Relaxed surfaces of TiGeSb (Pnma)

Miller indices refer to the conventional cell with roughly a = 6.7 Å, b = 3.6 Å, c = 9.3 Å. A slab's termination, or an adsorbate's site, needn't be the most stable one. Unless it was free, the lattice is the bulk crystal's, which may come from another functional.

A (101) slab (8 Ge, 8 Sb and 8 Ti atoms), relaxed in RPBE:
24
Lattice="3.7558 0 0 0 11.4695 0 0 0 24.9591" pbc="T T F"
Sb 0.939 2.306 7.22
Ti 2.817 0.36 7.702
Sb 2.817 8.866 8.086
Ge 0.939 5.572 8.797
Ti 2.817 3.444 9.107
Ge 0.939 10.599 9.3
Ge 2.817 0.828 10.242
Ti 0.939 7.943 10.191
Ge 2.817 5.88 10.533
Sb 0.939 2.836 11.212
Ti 0.939 11.289 12.017
Sb 2.817 9.13 12.091
Ti 2.817 4.301 12.942
Sb 0.939 6.46 12.869
Sb 2.817 1.285 13.747
Ge 0.939 9.709 14.426
Ge 0.939 3.293 14.717
Ti 2.817 7.647 14.768
Ge 2.817 4.99 15.659
Ti 0.939 0.676 15.852
Ge 2.817 10.017 16.163
Sb 0.939 6.723 16.873
Ti 0.939 3.76 17.257
Sb 2.817 1.815 17.739

A (101) slab with H added as an adsorbate (16 Ge, 1 H, 16 Sb and 16 Ti atoms), relaxed in RPBE with the first 30 atoms held:
49
Lattice="7.5115 0 0 0 11.4695 0 0 0 24.9591" pbc="T T F"
Sb 0.939 2.306 5.97
Sb 4.695 2.306 5.97
Ti 2.817 0.36 6.452
Ti 6.573 0.36 6.452
Sb 2.817 8.866 6.836
Sb 6.573 8.866 6.836
Ge 0.939 5.572 7.547
Ge 4.695 5.572 7.547
Ti 2.817 3.444 7.857
Ti 6.573 3.444 7.857
Ge 0.939 10.599 8.05
Ge 4.695 10.599 8.05
Ti 0.939 7.943 8.941
Ti 4.695 7.943 8.941
Ge 2.817 0.828 8.992
Ge 6.573 0.828 8.992
Ge 2.817 5.88 9.283
Ge 6.573 5.88 9.283
Sb 0.939 2.836 9.962
Sb 4.695 2.836 9.962
Sb 2.817 9.13 10.841
Sb 6.573 9.13 10.841
Ti 0.939 11.289 10.767
Ti 4.695 11.289 10.767
Sb 0.939 6.46 11.619
Sb 4.695 6.46 11.619
Ti 2.817 4.301 11.692
Ti 6.573 4.301 11.692
Sb 2.817 1.285 12.497
Sb 6.573 1.285 12.497
Ge 0.936 9.71 13.173
Ge 4.698 9.71 13.174
Ge 0.958 3.278 13.512
Ge 4.676 3.278 13.512
Ti 2.817 7.641 13.49
Ti 6.573 7.634 13.542
Ge 2.817 5.013 14.306
Ge 6.573 4.951 14.448
Ti 0.878 0.667 14.58
Ti 4.756 0.668 14.58
Ge 2.816 10.028 14.911
Ge 6.573 10.02 14.915
Sb 0.947 6.723 15.592
Sb 4.686 6.723 15.592
Ti 1.311 3.815 16.127
Ti 4.322 3.815 16.127
Sb 6.572 2.163 16.324
Sb 2.817 1.518 16.492
H 2.816 4.396 17.119

A (101) slab with H added as an adsorbate (16 Ge, 1 H, 16 Sb and 16 Ti atoms), relaxed in RPBE with the first 30 atoms held:
49
Lattice="7.5115 0 0 0 11.4695 0 0 0 24.9591" pbc="T T F"
Sb 0.939 2.306 5.97
Sb 4.695 2.306 5.97
Ti 2.817 0.36 6.452
Ti 6.573 0.36 6.452
Sb 2.817 8.866 6.836
Sb 6.573 8.866 6.836
Ge 0.939 5.572 7.547
Ge 4.695 5.572 7.547
Ti 2.817 3.444 7.857
Ti 6.573 3.444 7.857
Ge 0.939 10.599 8.05
Ge 4.695 10.599 8.05
Ti 0.939 7.943 8.941
Ti 4.695 7.943 8.941
Ge 2.817 0.828 8.992
Ge 6.573 0.828 8.992
Ge 2.817 5.88 9.283
Ge 6.573 5.88 9.283
Sb 0.939 2.836 9.962
Sb 4.695 2.836 9.962
Sb 2.817 9.13 10.841
Sb 6.573 9.13 10.841
Ti 0.939 11.289 10.767
Ti 4.695 11.289 10.767
Sb 0.939 6.46 11.619
Sb 4.695 6.46 11.619
Ti 2.817 4.301 11.692
Ti 6.573 4.301 11.692
Sb 2.817 1.285 12.497
Sb 6.573 1.285 12.497
Ge 0.953 9.712 13.136
Ge 4.681 9.712 13.136
Ge 0.931 3.279 13.461
Ge 4.703 3.279 13.461
Ti 2.817 7.644 13.537
Ti 6.573 7.659 13.557
Ge 2.817 4.958 14.392
Ge 6.573 4.981 14.412
Ti 0.984 0.693 14.604
Ti 4.65 0.693 14.604
Ge 6.573 10.223 14.811
Ge 2.817 10.027 14.899
H 6.573 8.621 15.332
Sb 0.98 6.652 15.645
Sb 4.654 6.652 15.645
Ti 0.932 3.734 16.001
Ti 4.702 3.734 16.001
Sb 2.817 1.804 16.532
Sb 6.573 1.793 16.517

A (101) slab with H added as an adsorbate (16 Ge, 1 H, 16 Sb and 16 Ti atoms), relaxed in RPBE with the first 30 atoms held:
49
Lattice="7.5115 0 0 0 11.4695 0 0 0 24.9591" pbc="T T F"
Sb 0.939 2.306 5.97
Sb 4.695 2.306 5.97
Ti 2.817 0.36 6.452
Ti 6.573 0.36 6.452
Sb 2.817 8.866 6.836
Sb 6.573 8.866 6.836
Ge 0.939 5.572 7.547
Ge 4.695 5.572 7.547
Ti 2.817 3.444 7.857
Ti 6.573 3.444 7.857
Ge 0.939 10.599 8.05
Ge 4.695 10.599 8.05
Ti 0.939 7.943 8.941
Ti 4.695 7.943 8.941
Ge 2.817 0.828 8.992
Ge 6.573 0.828 8.992
Ge 2.817 5.88 9.283
Ge 6.573 5.88 9.283
Sb 0.939 2.836 9.962
Sb 4.695 2.836 9.962
Sb 2.817 9.13 10.841
Sb 6.573 9.13 10.841
Ti 0.939 11.289 10.767
Ti 4.695 11.289 10.767
Sb 0.939 6.46 11.619
Sb 4.695 6.46 11.619
Ti 2.817 4.301 11.692
Ti 6.573 4.301 11.692
Sb 2.817 1.285 12.497
Sb 6.573 1.285 12.497
Ge 0.964 9.681 13.23
Ge 4.67 9.681 13.23
Ge 0.928 3.295 13.455
Ge 4.706 3.295 13.455
Ti 2.817 7.58 13.462
Ti 6.573 7.629 13.529
Ge 2.817 4.954 14.39
Ge 6.573 4.99 14.42
Ti 0.904 0.718 14.584
Ti 4.73 0.718 14.584
Ge 6.573 10.039 14.912
Ge 2.817 10.234 14.942
Sb 0.978 6.699 15.617
Sb 4.655 6.699 15.617
Ti 0.951 3.749 15.995
Ti 4.682 3.749 15.995
H 2.817 9.416 16.271
Sb 2.817 1.785 16.503
Sb 6.573 1.823 16.507

A (101) slab with CH3 added as an adsorbate (1 C, 16 Ge, 3 H, 16 Sb and 16 Ti atoms), relaxed in RPBE with the first 30 atoms held:
52
Lattice="7.5115 0 0 0 11.4695 0 0 0 24.9591" pbc="T T F"
Sb 0.939 2.306 5.97
Sb 4.695 2.306 5.97
Ti 2.817 0.36 6.452
Ti 6.573 0.36 6.452
Sb 2.817 8.866 6.836
Sb 6.573 8.866 6.836
Ge 0.939 5.572 7.547
Ge 4.695 5.572 7.547
Ti 2.817 3.444 7.857
Ti 6.573 3.444 7.857
Ge 0.939 10.599 8.05
Ge 4.695 10.599 8.05
Ti 0.939 7.943 8.941
Ti 4.695 7.943 8.941
Ge 2.817 0.828 8.992
Ge 6.573 0.828 8.992
Ge 2.817 5.88 9.283
Ge 6.573 5.88 9.283
Sb 0.939 2.836 9.962
Sb 4.695 2.836 9.962
Sb 2.817 9.13 10.841
Sb 6.573 9.13 10.841
Ti 0.939 11.289 10.767
Ti 4.695 11.289 10.767
Sb 0.939 6.46 11.619
Sb 4.695 6.46 11.619
Ti 2.817 4.301 11.692
Ti 6.573 4.301 11.692
Sb 2.817 1.285 12.497
Sb 6.573 1.285 12.497
Ge 0.942 9.709 13.173
Ge 4.692 9.709 13.173
Ge 0.964 3.272 13.515
Ge 4.67 3.272 13.515
Ti 2.817 7.629 13.488
Ti 6.573 7.63 13.536
Ge 2.817 5.005 14.325
Ge 6.573 4.938 14.446
Ti 0.865 0.666 14.568
Ti 4.769 0.666 14.568
Ge 2.817 10.014 14.925
Ge 6.573 10.02 14.909
Sb 0.929 6.733 15.579
Sb 4.705 6.733 15.579
Ti 1.357 3.801 16.178
Ti 4.277 3.801 16.178
Sb 6.573 2.224 16.302
Sb 2.817 1.451 16.455
C 2.817 4.488 17.889
H 2.817 5.571 18.062
H 1.958 4.06 18.453
H 3.676 4.06 18.453

A (101) slab with CH3 added as an adsorbate (1 C, 16 Ge, 3 H, 16 Sb and 16 Ti atoms), relaxed in RPBE with the first 30 atoms held:
52
Lattice="7.5115 0 0 0 11.4695 0 0 0 24.9591" pbc="T T F"
Sb 0.939 2.306 5.97
Sb 4.695 2.306 5.97
Ti 2.817 0.36 6.452
Ti 6.573 0.36 6.452
Sb 2.817 8.866 6.836
Sb 6.573 8.866 6.836
Ge 0.939 5.572 7.547
Ge 4.695 5.572 7.547
Ti 2.817 3.444 7.857
Ti 6.573 3.444 7.857
Ge 0.939 10.599 8.05
Ge 4.695 10.599 8.05
Ti 0.939 7.943 8.941
Ti 4.695 7.943 8.941
Ge 2.817 0.828 8.992
Ge 6.573 0.828 8.992
Ge 2.817 5.88 9.283
Ge 6.573 5.88 9.283
Sb 0.939 2.836 9.962
Sb 4.695 2.836 9.962
Sb 2.817 9.13 10.841
Sb 6.573 9.13 10.841
Ti 0.939 11.289 10.767
Ti 4.695 11.289 10.767
Sb 0.939 6.46 11.619
Sb 4.695 6.46 11.619
Ti 2.817 4.301 11.692
Ti 6.573 4.301 11.692
Sb 2.817 1.285 12.497
Sb 6.573 1.285 12.497
Ge 0.94 9.706 13.172
Ge 4.693 9.706 13.176
Ge 0.94 3.286 13.463
Ge 4.693 3.287 13.462
Ti 2.817 7.637 13.525
Ti 6.572 7.637 13.516
Ge 2.816 4.969 14.415
Ge 6.572 4.996 14.409
Ti 0.919 0.66 14.579
Ti 4.715 0.662 14.578
Ge 2.815 10.038 14.91
Ge 6.574 10.014 14.911
Sb 0.948 6.718 15.636
Sb 4.685 6.716 15.637
Ti 0.884 3.773 15.991
Ti 4.749 3.771 15.99
Sb 2.811 1.803 16.514
Sb 6.574 1.779 16.54
H 3.09 11.073 18.135
C 2.813 0.633 18.386
H 1.804 0.664 18.811
H 3.541 1.066 19.08

A (101) slab with CH3 added as an adsorbate (1 C, 16 Ge, 3 H, 16 Sb and 16 Ti atoms), relaxed in RPBE with the first 30 atoms held:
52
Lattice="7.5115 0 0 0 11.4695 0 0 0 24.9591" pbc="T T F"
Sb 0.939 2.306 5.97
Sb 4.695 2.306 5.97
Ti 2.817 0.36 6.452
Ti 6.573 0.36 6.452
Sb 2.817 8.866 6.836
Sb 6.573 8.866 6.836
Ge 0.939 5.572 7.547
Ge 4.695 5.572 7.547
Ti 2.817 3.444 7.857
Ti 6.573 3.444 7.857
Ge 0.939 10.599 8.05
Ge 4.695 10.599 8.05
Ti 0.939 7.943 8.941
Ti 4.695 7.943 8.941
Ge 2.817 0.828 8.992
Ge 6.573 0.828 8.992
Ge 2.817 5.88 9.283
Ge 6.573 5.88 9.283
Sb 0.939 2.836 9.962
Sb 4.695 2.836 9.962
Sb 2.817 9.13 10.841
Sb 6.573 9.13 10.841
Ti 0.939 11.289 10.767
Ti 4.695 11.289 10.767
Sb 0.939 6.46 11.619
Sb 4.695 6.46 11.619
Ti 2.817 4.301 11.692
Ti 6.573 4.301 11.692
Sb 2.817 1.285 12.497
Sb 6.573 1.285 12.497
Ge 0.939 9.704 13.154
Ge 4.695 9.701 13.178
Ge 0.939 3.257 13.497
Ge 4.695 3.307 13.475
Ti 2.816 7.643 13.495
Ti 6.573 7.643 13.495
Ge 2.79 4.982 14.438
Ge 6.599 4.982 14.438
Ti 0.939 0.669 14.61
Ti 4.695 0.676 14.581
Ge 2.809 10.012 14.9
Ge 6.581 10.012 14.9
Sb 0.939 6.813 15.548
Sb 4.695 6.698 15.598
Ti 4.695 3.738 16.024
Ti 0.939 3.874 16.275
Sb 2.816 1.798 16.439
Sb 6.573 1.798 16.438
C 0.939 4.424 18.34
H 0.047 5.034 18.567
H 1.83 5.034 18.567
H 0.939 3.544 19

A (101) slab (16 Ge, 16 Sb and 16 Ti atoms), relaxed in RPBE with the first 30 atoms held:
48
Lattice="7.5115 0 0 0 11.4695 0 0 0 24.9591" pbc="T T F"
Sb 0.939 2.306 5.97
Sb 4.695 2.306 5.97
Ti 2.817 0.36 6.452
Ti 6.573 0.36 6.452
Sb 2.817 8.866 6.836
Sb 6.573 8.866 6.836
Ge 0.939 5.572 7.547
Ge 4.695 5.572 7.547
Ti 2.817 3.444 7.857
Ti 6.573 3.444 7.857
Ge 0.939 10.599 8.05
Ge 4.695 10.599 8.05
Ti 0.939 7.943 8.941
Ti 4.695 7.943 8.941
Ge 2.817 0.828 8.992
Ge 6.573 0.828 8.992
Ge 2.817 5.88 9.283
Ge 6.573 5.88 9.283
Sb 0.939 2.836 9.962
Sb 4.695 2.836 9.962
Sb 2.817 9.13 10.841
Sb 6.573 9.13 10.841
Ti 0.939 11.289 10.767
Ti 4.695 11.289 10.767
Sb 0.939 6.46 11.619
Sb 4.695 6.46 11.619
Ti 2.817 4.301 11.692
Ti 6.573 4.301 11.692
Sb 2.817 1.285 12.497
Sb 6.573 1.285 12.497
Ge 0.939 9.708 13.174
Ge 4.694 9.708 13.174
Ge 0.94 3.294 13.467
Ge 4.694 3.294 13.467
Ti 2.817 7.649 13.513
Ti 6.573 7.648 13.511
Ge 2.817 4.993 14.409
Ge 6.573 4.993 14.41
Ti 0.939 0.674 14.6
Ti 4.695 0.674 14.6
Ge 2.817 10.024 14.909
Ge 6.573 10.023 14.91
Sb 0.939 6.722 15.621
Sb 4.695 6.722 15.621
Ti 0.939 3.764 16.005
Ti 4.695 3.764 16.005
Sb 2.817 1.817 16.491
Sb 6.573 1.817 16.489
